Relaxed structures from a DFT study of Ga on Si's site at the stacking fault (4,1) on (0001) in SiC (P63mc); 4H polytype

They can include metastable forms, forms that only their symmetry keeps from distorting, and reference structures, such as a clean host or a free molecule. Many lattices were held, and may come from another functional. Learned potentials proposed many of the starting structures, and made any amorphous part.

A periodic cell with the fault and a point defect at one site (108 C, 1 Ga and 107 Si atoms, charge -1), relaxed in r2SCAN:
216
Lattice="9.2277 -5.3276 0 0 10.6552 0 0 0 22.6585" pbc="T T T"
Si 4.616 -2.664 0.005
Si 7.689 -2.665 0.005
Si 0.002 0.001 0.002
Si 3.076 -0.013 0.009
Si 6.15 0.001 0.002
Si 1.527 2.67 0.01
Si 4.626 2.67 0.01
Si 7.691 2.663 0.005
Si 0.001 5.329 0.005
Si 3.076 5.325 0.002
Si 6.152 5.329 0.005
Si 1.537 7.991 0.005
C 7.673 -2.661 1.896
C 3.076 -0.105 1.858
C 0.005 0.002 1.893
C 6.148 0.002 1.893
C 9.217 0.013 1.896
C 1.448 2.716 1.858
C 4.705 2.716 1.858
C 7.707 2.666 1.896
C 3.076 5.323 1.893
C 6.163 5.341 1.896
C 1.532 7.975 1.896
C 4.621 7.975 1.896
Si 6.153 -3.552 2.518
Si 9.225 -3.539 2.509
Si 4.604 -0.897 2.509
Si 7.685 -0.885 2.514
Ga 3.076 1.776 2.527
Si 6.156 1.789 2.509
Si 1.525 4.436 2.509
Si 4.627 4.436 2.509
Si 7.695 4.442 2.514
Si 0 7.103 2.518
Si 3.076 7.097 2.514
Si 1.548 9.758 2.509
C 6.152 -3.552 4.41
C 1.538 -0.887 4.407
C 4.614 -0.887 4.407
C 7.689 -0.888 4.407
C 0.001 1.775 4.407
C 6.151 1.775 4.408
C 1.539 4.439 4.407
C 4.613 4.439 4.407
C 7.691 4.44 4.407
C 0 7.103 4.409
C 3.076 7.102 4.407
C 3.076 1.776 4.526
Si 7.693 -4.438 5.033
Si 3.076 -1.773 5.032
Si 6.149 -1.774 5.033
Si 1.545 0.892 5.049
Si 4.607 0.892 5.049
Si 7.687 0.889 5.033
Si 0.003 3.55 5.032
Si 3.076 3.544 5.049
Si 6.15 3.55 5.032
Si 1.538 6.212 5.033
Si 4.614 6.212 5.033
Si 0.003 8.881 5.033
C 3.076 -1.775 6.934
C 6.153 -1.777 6.933
C 7.691 0.887 6.933
C 0.001 3.551 6.934
C 6.151 3.551 6.934
C 1.538 6.217 6.933
C 4.614 6.217 6.933
C 7.689 6.215 6.933
C -0.001 8.878 6.933
C 1.528 0.881 6.95
C 4.625 0.881 6.95
C 3.076 3.564 6.95
Si 3.076 1.776 7.549
Si 6.152 -3.552 7.551
Si 9.226 -3.554 7.557
Si 4.616 -0.889 7.557
Si 7.691 -0.889 7.551
Si 6.154 1.774 7.557
Si 1.539 4.442 7.558
Si 4.613 4.442 7.557
Si 7.689 4.439 7.551
Si 0 7.103 7.551
Si 3.076 7.104 7.551
Si 1.536 9.766 7.557
C 6.152 -3.552 9.445
C 9.226 -3.551 9.449
C 4.614 -0.891 9.449
C 7.689 -0.888 9.445
C 3.076 1.775 9.446
C 6.155 1.777 9.449
C 1.536 4.441 9.449
C 4.617 4.441 9.449
C 7.691 4.44 9.445
C 0 7.103 9.445
C 3.076 7.102 9.445
C 1.538 9.764 9.449
Si 7.689 -2.663 10.069
Si 0.001 0 10.069
Si 3.076 0 10.068
Si 6.152 0 10.069
Si 9.227 0 10.069
Si 1.538 2.663 10.068
Si 4.614 2.663 10.068
Si 7.691 2.664 10.069
Si 3.076 5.327 10.069
Si 6.153 5.328 10.069
Si 1.539 7.99 10.069
Si 4.614 7.99 10.069
C 7.689 -2.664 11.959
C 0.001 0 11.959
C 3.076 -0.001 11.959
C 6.152 -0.001 11.959
C 1.538 2.664 11.959
C 4.614 2.663 11.959
C 7.691 2.664 11.96
C -0.001 5.328 11.96
C 3.076 5.327 11.959
C 6.153 5.327 11.96
C 1.538 7.99 11.96
C 4.614 7.99 11.96
Si 7.691 -4.44 12.584
Si 3.076 -1.776 12.583
Si 6.152 -1.776 12.583
Si 1.539 0.888 12.583
Si 4.614 0.888 12.583
Si 7.689 0.888 12.584
Si 0 3.552 12.583
Si 3.076 3.551 12.583
Si 6.152 3.551 12.583
Si 1.538 6.215 12.584
Si 4.615 6.215 12.584
Si 0.001 8.879 12.584
C 7.691 -4.44 14.47
C 3.076 -1.776 14.47
C 6.152 -1.776 14.47
C 1.539 0.888 14.471
C 4.614 0.888 14.471
C 7.69 0.888 14.471
C 0 3.551 14.47
C 3.076 3.551 14.471
C 6.152 3.551 14.47
C 1.538 6.215 14.471
C 4.614 6.215 14.47
C 0.001 8.879 14.47
Si 6.152 -3.552 15.102
Si 1.539 -0.888 15.103
Si 4.614 -0.888 15.103
Si 7.69 -0.888 15.102
Si 0.001 1.776 15.103
Si 3.076 1.776 15.103
Si 6.152 1.776 15.103
Si 1.538 4.439 15.103
Si 4.614 4.439 15.103
Si 7.69 4.439 15.102
Si 0 7.103 15.102
Si 3.076 7.103 15.102
C 6.152 -3.552 16.991
C 1.538 -0.888 16.993
C 4.614 -0.888 16.993
C 7.69 -0.888 16.991
C 0.001 1.776 16.993
C 3.076 1.776 16.993
C 6.152 1.775 16.993
C 1.539 4.44 16.993
C 4.614 4.439 16.993
C 7.69 4.439 16.991
C 0.001 7.103 16.991
C 3.076 7.104 16.991
Si 7.69 -4.441 17.625
Si 3.076 -1.776 17.626
Si 6.153 -1.776 17.625
Si 1.539 0.888 17.628
Si 4.614 0.888 17.628
Si 7.691 0.887 17.625
Si 0 3.552 17.626
Si 3.076 3.551 17.628
Si 6.152 3.551 17.626
Si 1.539 6.216 17.625
Si 4.614 6.216 17.625
Si 0 8.879 17.625
C 3.076 -1.776 19.514
C 6.154 -1.777 19.512
C 1.539 0.888 19.516
C 4.614 0.888 19.516
C 7.692 0.886 19.512
C 0.001 3.551 19.513
C 3.076 3.551 19.516
C 6.152 3.551 19.513
C 9.226 3.551 19.512
C 1.539 6.218 19.512
C 4.614 6.217 19.512
C 7.689 6.214 19.512
Si 6.152 -3.552 20.144
Si 9.226 -3.554 20.144
Si 4.617 -0.889 20.144
Si 7.691 -0.889 20.145
Si 6.154 1.774 20.144
Si 1.539 4.442 20.144
Si 4.614 4.442 20.144
Si 7.689 4.439 20.145
Si 0 7.103 20.144
Si 3.077 7.105 20.145
Si 1.536 9.766 20.144
Si 3.076 1.776 20.157
C 6.152 -3.552 22.024
C 9.223 -3.554 22.018
C 4.619 -0.892 22.018
C 7.691 -0.889 22.027
C 3.076 1.776 22.038
C 6.158 1.773 22.018
C 1.538 4.445 22.018
C 4.615 4.446 22.018
C 7.689 4.439 22.027
C 0 7.103 22.024
C 3.076 7.104 22.027
C 1.534 9.763 22.018

A periodic cell with the fault and a point defect at one site (108 C, 1 Ga and 107 Si atoms, charge -1), relaxed in r2SCAN:
216
Lattice="9.2277 -5.3276 0 0 10.6552 0 0 0 22.6585" pbc="T T T"
Ga 0 0 0.003
C 4.615 -2.665 1.895
C 7.692 -2.664 1.894
C 3.075 -0.003 1.894
C 6.152 0 1.896
C 1.535 2.664 1.894
C 4.612 2.663 1.895
C 7.688 2.666 1.894
C 0 5.329 1.895
C 3.076 5.327 1.896
C 6.153 5.325 1.894
C 1.54 7.993 1.894
C 0 0 2.008
Si 6.156 -3.554 2.509
Si 1.53 -0.884 2.529
Si 4.611 -0.888 2.513
Si 7.691 -0.891 2.513
Si 0 1.766 2.529
Si 3.072 1.773 2.509
Si 6.153 1.778 2.513
Si 1.537 4.437 2.513
Si 4.616 4.44 2.513
Si 7.698 4.444 2.529
Si 0 7.108 2.509
Si 3.074 7.105 2.513
C 6.153 -3.553 4.406
C 1.548 -0.894 4.426
C 4.615 -0.89 4.408
C 7.69 -0.887 4.408
C 0 1.787 4.425
C 3.075 1.775 4.406
C 6.15 1.775 4.408
C 1.537 4.441 4.408
C 4.613 4.438 4.408
C 7.68 4.434 4.425
C 0 7.105 4.406
C 3.078 7.103 4.408
Si 7.691 -4.441 5.038
Si 3.079 -1.778 5.041
Si 6.153 -1.777 5.033
Si 1.537 0.887 5.038
Si 4.613 0.887 5.033
Si 7.69 0.889 5.033
Si 6.149 3.55 5.041
Si 0 3.555 5.041
Si 3.074 3.551 5.033
Si 1.538 6.217 5.033
Si 4.615 6.214 5.033
Si 0 8.88 5.038
C 7.689 -4.44 6.936
C 3.079 -1.778 6.938
C 6.153 -1.776 6.932
C 1.539 0.888 6.936
C 4.613 0.887 6.932
C 7.689 0.889 6.932
C 6.148 3.549 6.937
C 0 3.556 6.938
C 3.075 3.551 6.932
C 1.538 6.216 6.932
C 4.615 6.214 6.932
C 0 8.878 6.936
Si 6.152 -3.552 7.553
Si 1.539 -0.889 7.554
Si 4.615 -0.889 7.554
Si 7.689 -0.887 7.554
Si 0 1.777 7.554
Si 3.076 1.776 7.553
Si 6.15 1.775 7.554
Si 1.538 4.441 7.554
Si 4.613 4.439 7.554
Si 7.689 4.439 7.554
Si 0 7.103 7.553
Si 3.077 7.102 7.554
C 6.151 -3.552 9.443
C 1.538 -0.889 9.444
C 4.614 -0.888 9.444
C 7.689 -0.888 9.444
C 0 1.776 9.444
C 3.076 1.776 9.443
C 6.152 1.775 9.444
C 1.539 4.44 9.444
C 4.613 4.44 9.444
C 7.689 4.439 9.444
C 0 7.103 9.443
C 3.076 7.102 9.444
Si 4.614 -2.664 10.069
Si 7.69 -2.664 10.069
Si 0 0 10.068
Si 3.076 0 10.069
Si 6.152 0 10.07
Si 1.538 2.664 10.068
Si 4.614 2.664 10.069
Si 7.69 2.663 10.069
Si 0 5.327 10.069
Si 3.076 5.327 10.07
Si 6.152 5.327 10.068
Si 1.538 7.991 10.069
C 4.614 -2.664 11.956
C 7.69 -2.664 11.956
C 0 0 11.957
C 3.076 0 11.956
C 6.152 0 11.957
C 1.538 2.664 11.956
C 4.614 2.664 11.956
C 7.69 2.663 11.956
C 0 5.327 11.956
C 3.076 5.328 11.957
C 6.152 5.328 11.956
C 1.538 7.991 11.957
Si 7.69 -4.44 12.584
Si 3.076 -1.776 12.583
Si 6.152 -1.777 12.583
Si 1.538 0.888 12.584
Si 4.613 0.888 12.583
Si 7.69 0.888 12.583
Si 0 3.551 12.583
Si 3.076 3.551 12.583
Si 6.152 3.552 12.583
Si 1.538 6.215 12.583
Si 4.614 6.215 12.583
Si 0 8.879 12.584
C 7.69 -4.44 14.468
C 3.076 -1.776 14.468
C 6.152 -1.777 14.467
C 1.538 0.888 14.468
C 4.613 0.888 14.467
C 7.69 0.888 14.467
C 0 3.552 14.468
C 3.076 3.551 14.467
C 6.152 3.552 14.468
C 1.538 6.216 14.467
C 4.615 6.215 14.467
C 0 8.879 14.469
Si 6.152 -3.552 15.103
Si 1.538 -0.888 15.105
Si 4.615 -0.888 15.102
Si 7.689 -0.888 15.101
Si 0 1.776 15.104
Si 3.075 1.775 15.103
Si 6.151 1.775 15.101
Si 1.538 4.44 15.101
Si 4.613 4.44 15.101
Si 7.69 4.44 15.104
Si 0 7.104 15.103
Si 3.076 7.102 15.101
C 6.153 -3.553 16.991
C 1.539 -0.889 16.992
C 4.616 -0.888 16.988
C 7.688 -0.886 16.988
C 0 1.777 16.991
C 3.075 1.775 16.991
C 6.151 1.774 16.988
C 1.539 4.442 16.987
C 4.611 4.44 16.987
C 7.689 4.439 16.992
C 0 7.104 16.991
C 3.077 7.101 16.987
Si 7.691 -4.44 17.632
Si 3.081 -1.779 17.622
Si 6.153 -1.776 17.626
Si 1.537 0.887 17.632
Si 4.613 0.887 17.627
Si 7.689 0.889 17.627
Si 6.147 3.549 17.622
Si 0 3.557 17.622
Si 3.074 3.551 17.626
Si 1.538 6.217 17.626
Si 4.615 6.214 17.627
Si 0 8.88 17.632
C 7.692 -4.441 19.516
C 3.087 -1.782 19.499
C 6.156 -1.777 19.514
C 1.536 0.887 19.516
C 4.611 0.884 19.514
C 7.688 0.892 19.514
C 6.141 3.545 19.499
C 0 3.564 19.499
C 3.071 3.551 19.514
C 1.539 6.219 19.514
C 4.616 6.212 19.514
C 0 8.881 19.516
Si 6.157 -3.555 20.147
Si 4.616 -0.893 20.144
Si 7.692 -0.884 20.144
Si 3.071 1.773 20.147
Si 6.147 1.776 20.144
Si 1.535 4.444 20.144
Si 4.611 4.435 20.144
Si 0 7.109 20.147
Si 3.081 7.103 20.144
Si 1.551 -0.896 20.15
Si 0 1.79 20.15
Si 7.677 4.432 20.15
C 6.157 -3.555 22.03
C 1.628 -0.94 21.992
C 4.631 -0.893 22.029
C 7.685 -0.871 22.029
C 3.07 1.773 22.03
C 6.139 1.763 22.029
C 0 1.879 21.992
C 4.596 4.435 22.029
C 7.6 4.388 21.993
C 1.543 4.457 22.029
C 0 7.109 22.03
C 3.089 7.09 22.029
Si 7.702 -2.653 22.649
Si 3.079 -0.016 22.649
Si 1.526 2.675 22.649
Si 7.674 2.668 22.649
Si 6.148 5.312 22.649
Si 1.553 7.996 22.649
Si 4.621 -2.668 22.655
Si 6.152 0 22.656
Si 4.607 2.66 22.655
Si 0 5.335 22.655
Si 3.076 5.327 22.656
